Relaxed structures: P21/c Pd7Se2(001) on Fm-3m Cu(110)

3 cells of Pd7Se2(001) on 10 of Cu(110), with [1-10] along [1-1-4]; the film is strained by +2.7% and −2.1% in the plane and −0.2% along its normal. The learned potential PET-MAD placed the film on the substrate, for up to three pairs of terminations. DFT then relaxed up to 6 Å on each side of the interface, with the rest of the substrate held and the rest of the film rigid, and the same atoms of each slab alone.

The interface (100 Cu, 63 Pd and 18 Se atoms), relaxed in r2SCAN+rVV10:
181
Lattice="2.5239 7.1388 0 -10.0957 7.1388 0 0 0 40.32" pbc="T T F"
Cu -1.258 1.783 7.303
Cu -6.306 5.352 7.303
Cu -3.782 5.352 7.303
Cu -1.258 5.352 7.303
Cu 1.266 5.352 7.303
Cu -8.83 8.921 7.303
Cu -6.306 8.921 7.303
Cu -3.782 8.921 7.303
Cu -1.258 8.922 7.303
Cu -6.306 12.491 7.303
Cu -5.044 3.568 8.439
Cu -2.52 3.568 8.439
Cu 0.004 3.568 8.439
Cu -10.092 7.137 8.439
Cu -7.568 7.137 8.439
Cu -5.044 7.137 8.439
Cu -2.52 7.137 8.439
Cu 0.004 7.137 8.439
Cu -7.568 10.706 8.439
Cu -5.044 10.706 8.439
Cu -1.257 1.785 9.736
Cu -6.305 5.354 9.736
Cu -3.781 5.354 9.736
Cu -1.257 5.354 9.736
Cu 1.267 5.354 9.736
Cu -8.829 8.924 9.736
Cu -6.305 8.924 9.736
Cu -3.781 8.924 9.736
Cu -1.257 8.924 9.736
Cu -6.305 12.493 9.736
Cu -5.046 3.569 10.971
Cu -2.523 3.569 10.971
Cu 0.001 3.569 10.971
Cu -10.094 7.139 10.971
Cu -7.57 7.139 10.971
Cu -5.046 7.139 10.971
Cu -2.523 7.139 10.971
Cu 0.001 7.139 10.971
Cu -7.57 10.708 10.971
Cu -5.046 10.708 10.971
Cu -1.262 1.785 12.209
Cu -6.31 5.354 12.209
Cu -3.786 5.354 12.209
Cu -1.262 5.354 12.209
Cu 1.262 5.354 12.209
Cu -8.834 8.924 12.209
Cu -6.31 8.924 12.209
Cu -3.786 8.924 12.209
Cu -1.262 8.924 12.209
Cu -6.31 12.493 12.209
Cu 0.001 0.007 13.468
Cu -2.519 3.573 13.473
Cu 0.003 3.573 13.484
Cu -7.572 7.139 13.482
Cu -5.046 7.131 13.46
Cu -2.523 7.129 13.477
Cu -0.004 7.142 13.476
Cu -7.571 10.713 13.466
Cu -5.052 10.708 13.463
Cu -2.529 10.709 13.472
Cu -1.258 1.792 14.733
Cu -6.316 5.346 14.722
Cu -3.787 5.333 14.725
Cu 1.263 5.373 14.712
Cu -8.827 8.93 14.727
Cu -6.312 8.92 14.715
Cu -3.789 8.917 14.712
Cu -1.268 8.934 14.702
Cu -6.311 12.504 14.728
Cu -1.255 5.351 14.755
Cu -5.052 7.113 15.945
Cu -2.5 3.573 15.995
Cu 0.014 3.591 16.008
Cu -7.572 7.13 16.014
Cu -2.522 7.115 15.982
Cu -10.081 7.152 15.975
Cu -0.008 7.154 15.988
Cu -7.573 10.733 15.955
Cu -5.062 10.714 15.957
Cu -2.544 10.7 16.013
Cu -6.289 5.333 17.221
Cu -3.766 5.296 17.222
Cu 1.24 5.413 17.201
Cu -8.814 8.935 17.232
Cu -6.329 8.922 17.206
Cu -3.813 8.895 17.2
Cu -1.281 8.945 17.153
Cu -1.215 1.805 17.253
Cu -6.309 12.508 17.285
Cu -1.264 5.362 17.353
Cu -5.029 7.159 18.413
Cu -4.98 10.654 18.415
Cu -7.604 10.784 18.409
Cu -2.523 3.41 18.54
Cu -0.011 3.615 18.532
Cu -10.036 7.186 18.46
Cu -2.551 7.193 18.454
Cu -0.089 7.375 18.474
Cu -7.619 7.146 18.579
Cu -2.505 10.28 18.723
Pd -3.825 5.189 19.749
Pd 1.127 5.662 19.723
Se -6.347 5.378 19.766
Pd -6.219 8.985 19.797
Pd -1.145 1.771 20.017
Pd -6.287 11.969 20.24
Se -8.626 9.562 20.265
Pd -3.835 7.808 20.613
Pd -1.325 4.527 20.669
Se -1.379 7.077 20.676
Pd -1.163 9.606 20.933
Pd -9.18 7.355 21.028
Pd -3.94 10.449 20.974
Pd -6.38 6.926 21.578
Pd 1.334 4.227 21.815
Pd 0.618 7.145 22.131
Pd -4.396 5.044 22.314
Pd -6.638 9.785 22.322
Pd -0.358 2.302 22.762
Se -2.445 3.68 22.801
Se -4.731 8.407 22.922
Pd -2.48 7.18 22.978
Pd -5.138 12.049 22.977
Se -7.375 13.142 22.988
Pd -0.544 5.132 23.618
Pd -8.091 7.8 23.555
Pd -2.97 10.032 23.571
Pd -0.468 8.833 24.115
Pd -5.566 6.49 24.248
Pd -8.024 11.164 24.333
Pd 1.943 7.453 24.821
Pd -3.09 5.036 24.857
Pd -5.571 9.813 24.889
Se -1.312 6.803 25.357
Se -8.884 9.183 25.357
Se -3.836 11.562 25.357
Pd -1.012 3.193 25.616
Pd -3.536 7.953 25.616
Pd -6.06 12.712 25.616
Pd 0.65 5.444 26.155
Pd -6.921 7.823 26.155
Pd -1.874 10.203 26.155
Pd -4.987 5.748 26.963
Pd 0.061 8.128 26.963
Pd -7.51 10.507 26.963
Pd -2.091 5.692 27.507
Pd -9.662 8.071 27.507
Pd -4.615 10.451 27.507
Se -2.468 3.282 27.794
Se -4.992 8.041 27.794
Se -7.516 12.8 27.794
Pd 0.19 3.519 28.332
Pd -7.381 5.899 28.332
Pd -2.334 8.278 28.332
Pd -4.678 3.79 28.959
Pd 0.37 6.17 28.959
Pd -7.202 8.55 28.959
Pd -1.596 1.706 29.453
Pd -4.12 6.465 29.453
Pd -6.644 11.224 29.453
Pd -2.02 4.51 29.949
Pd -9.591 6.89 29.949
Pd -4.544 9.269 29.949
Se -6.482 4.72 30.39
Se -1.434 7.099 30.39
Se -9.006 9.479 30.39
Pd 1.264 4.653 31.219
Pd -6.308 7.032 31.219
Pd -1.26 9.412 31.219
Pd -4.351 4.939 31.741
Pd 0.697 7.318 31.741
Pd -6.875 9.698 31.741
Pd -0.841 2.764 31.886
Pd -3.365 7.523 31.886
Pd -5.889 12.282 31.886
Pd -1.367 5.493 32.341
Pd -8.939 7.873 32.341
Pd -3.891 10.252 32.341
Se -2.784 3.63 33.068
Se -5.308 8.389 33.068
Se -7.832 13.148 33.068

The strained slab of P21/c Pd7Se2(001) alone (63 Pd and 18 Se atoms), relaxed in r2SCAN+rVV10:
81
Lattice="2.5239 7.1388 0 -10.0957 7.1388 0 0 0 26.88" pbc="T T F"
Se -6.417 4.969 6.741
Se -1.335 7.348 6.749
Se -8.909 9.727 6.753
Pd -4.092 4.423 6.999
Pd 0.988 6.774 6.992
Pd -6.586 9.154 6.995
Pd -1.162 2.444 7.707
Pd -3.683 7.219 7.712
Pd -6.226 11.972 7.719
Pd -1.55 5.363 8.101
Pd -9.112 7.742 8.106
Pd -4.074 10.127 8.102
Pd 1.121 4.305 8.442
Pd -6.444 6.681 8.437
Pd -1.406 9.071 8.433
Pd -4.336 4.888 9.534
Pd 0.69 7.271 9.518
Pd -6.866 9.657 9.522
Se -2.292 3.545 9.649
Se -4.822 8.313 9.658
Se -7.354 13.081 9.67
Pd 0.042 2.398 10.175
Pd -2.477 7.16 10.176
Pd -5.002 11.922 10.177
Pd -0.511 5.14 10.707
Pd -8.072 7.529 10.707
Pd -3.032 9.902 10.707
Pd -5.487 6.541 11.279
Pd -0.44 8.92 11.279
Pd -8.015 11.297 11.28
Pd 1.985 7.405 11.946
Pd -3.064 5.032 11.96
Pd -5.589 9.79 11.954
Se -1.323 6.822 12.425
Se -8.894 9.202 12.425
Se -3.846 11.582 12.425
Pd -1.023 3.213 12.684
Pd -3.547 7.972 12.684
Pd -6.071 12.731 12.684
Pd 0.64 5.463 13.224
Pd -6.932 7.842 13.224
Pd -1.884 10.222 13.224
Pd -4.997 5.768 14.031
Pd 0.051 8.147 14.031
Pd -7.521 10.527 14.031
Pd -2.101 5.711 14.575
Pd -9.673 8.09 14.575
Pd -4.625 10.47 14.575
Se -2.478 3.301 14.862
Se -5.002 8.06 14.862
Se -7.526 12.819 14.862
Pd 0.18 3.538 15.4
Pd -7.392 5.918 15.4
Pd -2.344 8.297 15.4
Pd -4.689 3.81 16.028
Pd 0.359 6.189 16.028
Pd -7.213 8.569 16.028
Pd -1.607 1.725 16.522
Pd -4.131 6.484 16.522
Pd -6.655 11.243 16.522
Pd -2.03 4.529 17.018
Pd -9.602 6.909 17.018
Pd -4.554 9.289 17.018
Se -6.493 4.739 17.459
Se -1.445 7.119 17.459
Se -9.017 9.498 17.459
Pd 1.254 4.672 18.288
Pd -6.318 7.052 18.288
Pd -1.27 9.431 18.288
Pd -4.362 4.958 18.809
Pd 0.686 7.338 18.809
Pd -6.886 9.717 18.809
Pd -0.852 2.783 18.954
Pd -3.376 7.542 18.954
Pd -5.899 12.302 18.954
Pd -1.377 5.513 19.41
Pd -8.949 7.892 19.41
Pd -3.901 10.272 19.41
Se -2.794 3.649 20.136
Se -5.318 8.408 20.136
Se -7.842 13.167 20.136

The interface (100 Cu, 63 Pd and 18 Se atoms), relaxed in r2SCAN+rVV10:
181
Lattice="2.5239 7.1388 0 -10.0957 7.1388 0 0 0 40.32" pbc="T T F"
Cu -1.258 1.783 7.392
Cu -6.306 5.352 7.392
Cu -3.782 5.352 7.392
Cu -1.258 5.352 7.392
Cu 1.266 5.352 7.392
Cu -8.83 8.921 7.392
Cu -6.306 8.921 7.392
Cu -3.782 8.921 7.392
Cu -1.258 8.922 7.392
Cu -6.306 12.491 7.392
Cu -5.044 3.568 8.527
Cu -2.52 3.568 8.527
Cu 0.004 3.568 8.527
Cu -10.092 7.137 8.527
Cu -7.568 7.137 8.527
Cu -5.044 7.137 8.527
Cu -2.52 7.137 8.527
Cu 0.004 7.137 8.527
Cu -7.568 10.706 8.527
Cu -5.044 10.706 8.527
Cu -1.257 1.785 9.824
Cu -6.305 5.354 9.824
Cu -3.781 5.354 9.824
Cu -1.257 5.354 9.824
Cu 1.267 5.354 9.824
Cu -8.829 8.924 9.824
Cu -6.305 8.924 9.824
Cu -3.781 8.924 9.824
Cu -1.257 8.924 9.824
Cu -6.305 12.493 9.824
Cu -5.046 3.569 11.059
Cu -2.523 3.569 11.059
Cu 0.001 3.569 11.059
Cu -10.094 7.139 11.059
Cu -7.57 7.139 11.059
Cu -5.046 7.139 11.059
Cu -2.523 7.139 11.059
Cu 0.001 7.139 11.059
Cu -7.57 10.708 11.059
Cu -5.046 10.708 11.059
Cu -1.262 1.785 12.298
Cu -6.31 5.354 12.298
Cu -3.786 5.354 12.298
Cu -1.262 5.354 12.298
Cu 1.262 5.354 12.298
Cu -8.834 8.924 12.298
Cu -6.31 8.924 12.298
Cu -3.786 8.924 12.298
Cu -1.262 8.924 12.298
Cu -6.31 12.493 12.298
Cu -2.528 3.57 13.562
Cu -0.002 3.568 13.554
Cu -7.573 7.137 13.565
Cu -5.053 7.137 13.561
Cu -2.528 7.143 13.561
Cu -0.006 7.139 13.569
Cu 2.52 7.14 13.557
Cu -7.581 10.711 13.57
Cu -5.051 10.708 13.555
Cu -2.526 10.707 13.566
Cu -1.274 1.781 14.807
Cu -6.314 5.348 14.83
Cu -3.794 5.353 14.817
Cu -1.272 5.359 14.818
Cu 1.252 5.367 14.817
Cu -8.838 8.918 14.819
Cu -6.321 8.929 14.815
Cu -3.793 8.925 14.818
Cu -1.268 8.925 14.829
Cu -6.316 12.489 14.808
Cu -0.008 3.573 16.033
Cu -0.006 0.005 16.06
Cu -2.542 3.58 16.075
Cu -7.575 7.132 16.073
Cu -5.068 7.143 16.065
Cu -2.536 7.139 16.062
Cu -0.021 7.143 16.105
Cu -7.597 10.716 16.088
Cu -5.052 10.703 16.059
Cu -2.531 10.704 16.088
Cu -1.292 1.784 17.301
Cu -3.833 5.371 17.342
Cu -1.268 5.358 17.343
Cu 1.256 5.384 17.34
Cu -6.346 8.942 17.319
Cu -3.775 8.913 17.344
Cu -6.317 12.491 17.311
Cu -6.335 5.339 17.387
Cu -8.853 8.921 17.357
Cu -1.263 8.923 17.375
Cu 0.009 3.602 18.442
Cu -2.497 7.082 18.521
Cu -7.593 7.164 18.547
Cu -5.113 7.187 18.53
Cu -5.051 10.649 18.54
Cu -2.603 3.623 18.564
Cu 2.489 7.132 18.565
Cu -7.597 10.748 18.599
Cu -2.532 10.707 18.595
Cu 0.017 7.104 18.677
Pd -1.258 1.923 19.85
Pd -6.223 12.503 19.872
Pd -3.916 5.519 20.008
Pd -3.669 8.82 20.015
Pd -6.404 8.955 19.992
Pd -1.192 5.147 20.127
Se 0.99 3.456 20.644
Pd -8.897 8.056 20.64
Se -1.482 7.625 20.726
Pd -3.871 11.482 20.661
Pd 1.385 5.989 20.762
Pd -3.773 2.958 20.869
Se -5.847 6.743 21.1
Pd -6.989 10.906 21.895
Pd 0.447 8.252 22.188
Se -2.906 4.753 22.412
Pd -0.63 3.522 22.483
Pd -7.84 6.073 22.453
Se -4.897 9.754 22.454
Se -10.073 7.134 22.721
Pd -2.829 8.407 22.709
Pd -5.568 4.215 23.213
Pd -0.905 6.204 23.19
Pd -8.308 8.923 23.213
Pd -5.756 7.675 23.633
Pd 1.661 5.143 23.735
Pd -3.203 2.839 23.869
Pd -3.436 6.173 24.376
Pd -5.761 10.995 24.442
Pd -0.749 1.475 24.579
Se 0.979 3.214 25.04
Se -6.572 5.669 24.97
Se -1.561 7.889 24.957
Pd -1.238 4.334 25.221
Pd -8.81 6.713 25.221
Pd -3.762 9.093 25.221
Pd -4.624 4.205 25.761
Pd 0.424 6.584 25.761
Pd -7.148 8.964 25.761
Pd -2.689 2.13 26.568
Pd -5.213 6.889 26.568
Pd -7.737 11.648 26.568
Pd 0.207 2.073 27.112
Pd -2.317 6.832 27.112
Pd -4.841 11.591 27.112
Se -2.694 4.422 27.399
Se 2.354 6.802 27.399
Se -5.218 9.181 27.399
Pd -0.172 4.758 27.816
Pd -7.744 7.137 27.816
Pd -2.696 9.517 27.816
Pd -4.957 5.005 28.526
Pd 0.091 7.385 28.526
Pd -7.481 9.764 28.526
Pd -1.759 2.843 29.07
Pd -4.283 7.602 29.07
Pd -6.807 12.361 29.07
Pd 0.237 0.847 29.615
Pd -2.287 5.606 29.615
Pd -4.811 10.366 29.615
Se 0.697 3.328 29.973
Se -6.875 5.707 29.973
Se -1.827 8.087 29.973
Pd -4.124 3.328 30.476
Pd 0.923 5.708 30.476
Pd -6.648 8.088 30.476
Pd -4.651 5.963 31.295
Pd 0.397 8.343 31.295
Pd -7.175 10.723 31.295
Pd -1.2 3.84 31.585
Pd -8.772 6.22 31.585
Pd -3.724 8.6 31.585
Pd -1.662 6.601 32.09
Pd -9.234 8.98 32.09
Pd -4.186 11.36 32.09
Se -3.195 4.633 32.7
Se 1.853 7.013 32.7
Se -5.719 9.392 32.7
Pd 1.013 4.735 32.949
Pd -6.558 7.115 32.949
Pd -1.51 9.494 32.949

The strained slab of P21/c Pd7Se2(001) alone (63 Pd and 18 Se atoms), relaxed in r2SCAN+rVV10:
81
Lattice="2.5239 7.1388 0 -10.0957 7.1388 0 0 0 26.88" pbc="T T F"
Se 1.209 3.781 6.806
Se -6.361 6.156 6.805
Se -1.306 8.54 6.807
Pd -1.258 3.813 7.4
Pd -3.775 8.575 7.397
Pd -6.305 13.329 7.4
Pd -1.868 6.564 8.002
Pd -9.442 8.942 8.001
Pd -4.394 11.32 8.003
Pd -4.256 3.321 8.197
Pd 0.792 5.701 8.197
Pd -6.783 8.075 8.195
Pd -4.71 6.18 8.711
Pd 0.338 8.557 8.716
Pd -7.236 10.935 8.712
Se -2.663 4.739 9.38
Se 2.387 7.117 9.381
Se -5.189 9.492 9.377
Pd -0.364 3.683 9.914
Pd -7.938 6.06 9.914
Pd -2.891 8.443 9.914
Pd -5.698 4.177 10.444
Pd -0.651 6.554 10.445
Pd -8.223 8.932 10.444
Pd -3.191 2.858 10.938
Pd -5.715 7.615 10.939
Pd -8.237 12.374 10.939
Pd -0.823 1.302 11.382
Pd -3.346 6.062 11.383
Pd -5.869 10.816 11.378
Se 0.903 3.259 12.119
Se -6.669 5.638 12.12
Se -1.621 8.019 12.119
Pd -1.281 4.37 12.381
Pd -8.853 6.75 12.381
Pd -3.805 9.13 12.381
Pd -4.666 4.241 12.921
Pd 0.382 6.621 12.921
Pd -7.19 9 12.921
Pd -2.732 2.166 13.728
Pd -5.256 6.925 13.728
Pd -7.779 11.684 13.728
Pd 0.164 2.109 14.272
Pd -2.36 6.869 14.272
Pd -4.883 11.628 14.272
Se -2.737 4.459 14.559
Se 2.311 6.838 14.559
Se -5.26 9.218 14.559
Pd -0.215 4.794 14.976
Pd -7.787 7.174 14.976
Pd -2.739 9.554 14.976
Pd -5 5.042 15.686
Pd 0.048 7.421 15.686
Pd -7.524 9.801 15.686
Pd -1.802 2.879 16.229
Pd -4.326 7.638 16.229
Pd -6.85 12.397 16.229
Pd 0.195 0.884 16.775
Pd -2.329 5.643 16.775
Pd -4.853 10.402 16.775
Se 0.654 3.364 17.133
Se -6.918 5.744 17.133
Se -1.87 8.123 17.133
Pd -4.167 3.365 17.636
Pd 0.881 5.744 17.636
Pd -6.691 8.124 17.636
Pd -4.694 6 18.454
Pd 0.354 8.379 18.454
Pd -7.218 10.759 18.454
Pd -1.243 3.877 18.744
Pd -8.815 6.257 18.744
Pd -3.767 8.636 18.744
Pd -1.705 6.637 19.249
Pd -9.276 9.017 19.249
Pd -4.229 11.397 19.249
Se -3.238 4.67 19.86
Se 1.81 7.049 19.86
Se -5.762 9.429 19.86
Pd 0.971 4.772 20.108
Pd -6.601 7.151 20.108
Pd -1.553 9.531 20.108
